Relaxed surfaces of Gd2Mo3O12 (Pba2)

Miller indices refer to the conventional cell with roughly a = 10.4 Å, b = 10.4 Å, c = 10.7 Å. A slab's termination, or an adsorbate's site, needn't be the most stable one. Unless it was free, the lattice is the bulk crystal's, which may come from another functional.

A (001) slab (8 Gd, 12 Mo and 48 O atoms), relaxed in r2SCAN with the first 24 atoms held:
68
Lattice="10.4042 0 0 0 10.4427 0 0 0 26.4999" pbc="T T F"
O 2.033 0.053 6.418
O 7.246 5.17 6.411
O 3.164 5.276 6.415
O 8.359 10.393 6.408
Mo 8.281 0.061 8.089
Mo 3.078 5.161 8.095
Mo 7.326 5.282 8.092
Mo 2.123 10.382 8.099
O 6.509 0.006 8.581
O 8.933 1.655 8.583
O 3.723 3.564 8.588
O 1.304 5.22 8.58
O 9.099 5.223 8.582
O 6.678 6.878 8.584
O 1.479 8.786 8.595
O 3.9 10.438 8.579
O 1.286 1.352 8.796
O 6.484 3.868 8.782
O 3.919 6.574 8.792
O 9.122 9.087 8.776
Gd 5.254 1.953 9.208
Gd 0.052 3.269 9.21
Gd 10.352 7.174 9.21
Gd 5.15 8.49 9.208
O 3.881 1.824 10.98
O 6.666 1.856 10.976
O 1.465 3.37 10.978
O 9.083 3.397 10.981
O 1.32 7.045 10.983
O 8.939 7.079 10.977
O 3.737 8.589 10.976
O 6.522 8.619 10.981
Mo 2.657 2.575 12.001
Mo 7.857 2.648 12.002
Mo 2.546 7.796 12.002
Mo 7.747 7.871 12.003
O 1.882 1.342 12.998
O 8.623 1.459 13.047
O 3.426 3.764 13.045
O 7.082 3.882 12.997
O 3.322 6.563 12.999
O 6.982 6.68 13.047
O 1.78 8.985 13.046
O 8.521 9.104 12.999
Gd 8.462 0.015 14.79
Gd 3.259 5.208 14.788
Gd 7.145 5.234 14.79
Gd 1.942 10.431 14.789
O 6.586 1.31 15.187
O 1.383 3.912 15.177
O 9.02 6.531 15.185
O 3.818 9.135 15.184
O 0.012 1.308 15.425
O 3.586 1.466 15.442
O 8.788 3.756 15.439
O 5.212 3.914 15.425
O 5.192 6.531 15.424
O 1.616 6.686 15.443
O 6.818 8.979 15.441
O 10.393 9.135 15.424
Mo 5.178 2.137 15.908
Mo 10.381 3.086 15.904
Mo 0.024 7.359 15.907
Mo 5.226 8.307 15.906
O 5.325 2.049 17.586
O 0.127 3.179 17.581
O 10.28 7.271 17.585
O 5.078 8.396 17.584

A (001) slab with H added as an adsorbate (8 Gd, 1 H, 12 Mo and 48 O atoms, net moment 1 μB), relaxed in r2SCAN with the first 24 atoms held:
69
Lattice="10.4042 0 0 0 10.4427 0 0 0 26.4999" pbc="T T F"
O 5.342 2.048 6.408
O 0.143 3.179 6.413
O 10.264 7.269 6.408
O 5.06 8.399 6.412
Mo 5.172 2.135 8.084
Mo 10.375 3.086 8.088
Mo 0.029 7.357 8.084
Mo 5.231 8.307 8.088
O 3.57 1.471 8.527
O 8.772 3.748 8.53
O 1.63 6.692 8.527
O 6.833 8.97 8.531
O 0.014 1.308 8.567
O 5.214 3.912 8.566
O 5.19 6.53 8.566
O 10.39 9.133 8.566
O 6.567 1.299 8.822
O 1.363 3.922 8.832
O 9.039 6.519 8.823
O 3.836 9.141 8.83
Gd 8.458 0.031 9.198
Gd 3.255 5.19 9.198
Gd 7.147 5.252 9.197
Gd 1.946 10.412 9.199
O 8.632 1.482 10.929
O 3.381 6.591 10.947
O 1.856 1.345 10.975
O 3.361 3.792 10.979
O 7.036 3.867 10.965
O 7.028 6.671 10.97
O 1.791 8.983 10.96
O 8.513 9.131 10.987
Mo 2.58 2.587 11.998
Mo 7.8 2.632 11.969
Mo 2.607 7.797 11.974
Mo 7.8 7.873 11.996
O 6.589 1.792 12.937
O 3.789 1.845 13.037
O 1.352 3.348 13.01
O 8.974 3.401 13.03
O 1.434 6.995 13.01
O 9.049 7.125 12.984
O 3.809 8.59 12.992
O 6.599 8.591 13.07
Gd 5.248 1.913 14.761
Gd 10.364 3.31 14.794
Gd 0.036 7.122 14.782
Gd 5.153 8.507 14.796
O 9.058 1.407 15.217
O 6.655 3.618 15.278
O 3.997 6.621 15.305
O 1.373 8.971 15.297
O 1.39 1.55 15.377
O 3.853 3.629 15.404
O 1.38 5.21 15.41
O 9.141 5.29 15.396
H 7.663 7.562 15.441
O 8.963 8.809 15.412
O 3.909 10.436 15.41
O 6.516 10.421 15.445
O 6.867 6.997 15.51
Mo 2.133 0.023 15.92
Mo 3.139 5.17 15.934
Mo 8.289 10.41 15.919
Mo 7.35 5.093 16.054
O 8.389 0.085 17.597
O 3.178 5.224 17.619
O 2.075 10.419 17.606
O 7.34 5.07 17.735

A (001) slab with H added as an adsorbate (8 Gd, 1 H, 12 Mo and 48 O atoms, net moment 1 μB), relaxed in r2SCAN with the first 24 atoms held:
69
Lattice="10.4042 0 0 0 10.4427 0 0 0 26.4999" pbc="T T F"
O 5.342 2.048 6.408
O 0.143 3.179 6.413
O 10.264 7.269 6.408
O 5.06 8.399 6.412
Mo 5.172 2.135 8.084
Mo 10.375 3.086 8.088
Mo 0.029 7.357 8.084
Mo 5.231 8.307 8.088
O 3.57 1.471 8.527
O 8.772 3.748 8.53
O 1.63 6.692 8.527
O 6.833 8.97 8.531
O 0.014 1.308 8.567
O 5.214 3.912 8.566
O 5.19 6.53 8.566
O 10.39 9.133 8.566
O 6.567 1.299 8.822
O 1.363 3.922 8.832
O 9.039 6.519 8.823
O 3.836 9.141 8.83
Gd 8.458 0.031 9.198
Gd 3.255 5.19 9.198
Gd 7.147 5.252 9.197
Gd 1.946 10.412 9.199
O 3.449 3.74 10.928
O 6.969 6.699 10.939
O 1.808 8.972 10.943
O 1.89 1.327 10.987
O 8.582 1.463 10.952
O 7.034 3.879 10.978
O 3.375 6.561 10.971
O 8.512 9.114 10.99
Mo 2.645 2.579 11.976
Mo 7.805 2.654 11.988
Mo 2.598 7.786 11.975
Mo 7.761 7.868 11.989
O 1.431 3.415 12.938
O 6.624 1.865 13.035
O 9.036 3.427 12.982
O 1.376 7.009 12.978
O 8.978 7.043 12.956
O 3.776 8.585 13.012
O 3.835 1.848 13.05
O 6.564 8.602 13.058
Gd 0.049 3.3 14.719
Gd 10.399 7.159 14.722
Gd 5.209 1.941 14.82
Gd 5.16 8.503 14.814
O 9.148 9.111 15.011
O 1.357 1.463 15.141
O 6.507 3.847 15.224
O 3.927 6.59 15.2
O 8.961 1.633 15.308
O 1.319 5.222 15.383
O 9.11 5.232 15.388
O 1.525 8.728 15.386
O 3.888 0 15.466
O 3.757 3.6 15.47
O 6.676 6.864 15.461
O 6.54 10.439 15.491
Mo 8.349 0.04 15.816
Mo 2.051 10.394 15.81
Mo 3.08 5.193 15.916
Mo 7.346 5.265 15.911
O 8.669 10.325 17.479
O 1.623 0.07 17.637
O 7.305 5.127 17.594
O 3.126 5.349 17.597
H 0.683 0.017 17.879

A (001) slab with H added as an adsorbate (8 Gd, 1 H, 12 Mo and 48 O atoms, net moment 1 μB), relaxed in r2SCAN with the first 24 atoms held:
69
Lattice="10.4042 0 0 0 10.4427 0 0 0 26.4999" pbc="T T F"
O 2.033 0.053 6.418
O 7.246 5.17 6.411
O 3.164 5.276 6.415
O 8.359 10.393 6.408
Mo 8.281 0.061 8.089
Mo 3.078 5.161 8.095
Mo 7.326 5.282 8.092
Mo 2.123 10.382 8.099
O 6.509 0.006 8.581
O 8.933 1.655 8.583
O 3.723 3.564 8.588
O 1.304 5.22 8.58
O 9.099 5.223 8.582
O 6.678 6.878 8.584
O 1.479 8.786 8.595
O 3.9 10.438 8.579
O 1.286 1.352 8.796
O 6.484 3.868 8.782
O 3.919 6.574 8.792
O 9.122 9.087 8.776
Gd 5.254 1.953 9.208
Gd 0.052 3.269 9.21
Gd 10.352 7.174 9.21
Gd 5.15 8.49 9.208
O 3.874 1.806 10.977
O 6.671 1.839 10.977
O 1.465 3.358 10.982
O 9.087 3.379 10.989
O 1.319 7.053 10.982
O 8.943 7.094 10.977
O 3.734 8.607 10.97
O 6.523 8.639 10.976
Mo 2.659 2.564 12.004
Mo 7.856 2.635 12.009
Mo 2.548 7.806 11.995
Mo 7.745 7.885 11.996
O 1.887 1.343 13.019
O 3.447 3.759 13.028
O 7.068 3.878 12.982
O 3.333 6.568 12.98
O 6.975 6.685 13.027
O 8.516 9.106 13.01
O 8.615 1.458 13.076
O 1.781 8.983 13.052
Gd 8.482 -0.001 14.819
Gd 3.274 5.217 14.759
Gd 7.122 5.249 14.765
Gd 1.931 10.42 14.809
O 1.347 3.963 15.071
O 6.59 1.316 15.232
O 3.826 9.155 15.183
O 8.94 6.58 15.262
O 8.783 3.776 15.391
O 5.208 3.922 15.423
O 5.191 6.543 15.409
O 10.394 9.156 15.433
O 0.024 1.346 15.475
O 3.582 1.476 15.472
O 1.701 6.742 15.483
O 6.809 8.993 15.462
Mo 5.176 2.149 15.93
Mo 10.381 3.139 15.861
Mo 0.049 7.326 15.856
Mo 5.22 8.315 15.913
O 0.153 3.369 17.532
O 5.315 2.092 17.612
O 5.061 8.387 17.593
O 10.323 7.347 17.741
H 10.344 6.496 18.2

A (001) slab (8 Gd, 12 Mo and 48 O atoms), relaxed in r2SCAN with the first 24 atoms held:
68
Lattice="10.4042 0 0 0 10.4427 0 0 0 26.4999" pbc="T T F"
O 5.342 2.048 6.408
O 0.143 3.179 6.413
O 10.264 7.269 6.408
O 5.06 8.399 6.412
Mo 5.172 2.135 8.084
Mo 10.375 3.086 8.088
Mo 0.029 7.357 8.084
Mo 5.231 8.307 8.088
O 3.57 1.471 8.527
O 8.772 3.748 8.53
O 1.63 6.692 8.527
O 6.833 8.97 8.531
O 0.014 1.308 8.567
O 5.214 3.912 8.566
O 5.19 6.53 8.566
O 10.39 9.133 8.566
O 6.567 1.299 8.822
O 1.363 3.922 8.832
O 9.039 6.519 8.823
O 3.836 9.141 8.83
Gd 8.458 0.031 9.198
Gd 3.255 5.19 9.198
Gd 7.147 5.252 9.197
Gd 1.946 10.412 9.199
O 8.61 1.47 10.943
O 3.411 3.752 10.945
O 6.997 6.691 10.943
O 1.79 8.973 10.944
O 1.865 1.332 10.983
O 7.066 3.89 10.983
O 3.337 6.554 10.982
O 8.54 9.112 10.983
Mo 2.622 2.572 11.985
Mo 7.823 2.65 11.984
Mo 2.579 7.793 11.984
Mo 7.782 7.872 11.984
O 3.832 1.827 13.026
O 6.619 1.847 12.987
O 1.419 3.376 12.988
O 9.035 3.394 13.023
O 1.367 7.046 13.023
O 8.984 7.071 12.991
O 3.781 8.596 12.991
O 6.569 8.618 13.021
Gd 5.225 1.951 14.776
Gd 0.024 3.271 14.774
Gd 10.38 7.172 14.776
Gd 5.177 8.492 14.774
O 1.302 1.378 15.167
O 6.505 3.845 15.163
O 3.901 6.599 15.173
O 9.103 9.064 15.177
O 6.505 0.005 15.407
O 8.944 1.629 15.42
O 3.742 3.593 15.424
O 1.303 5.218 15.409
O 9.102 5.225 15.408
O 6.664 6.851 15.413
O 1.463 8.814 15.414
O 3.9 10.439 15.412
Mo 8.279 0.036 15.893
Mo 3.078 5.187 15.893
Mo 7.326 5.257 15.886
Mo 2.123 10.408 15.889
O 2.028 0.108 17.567
O 7.231 5.114 17.564
O 3.165 5.331 17.572
O 8.365 10.339 17.572
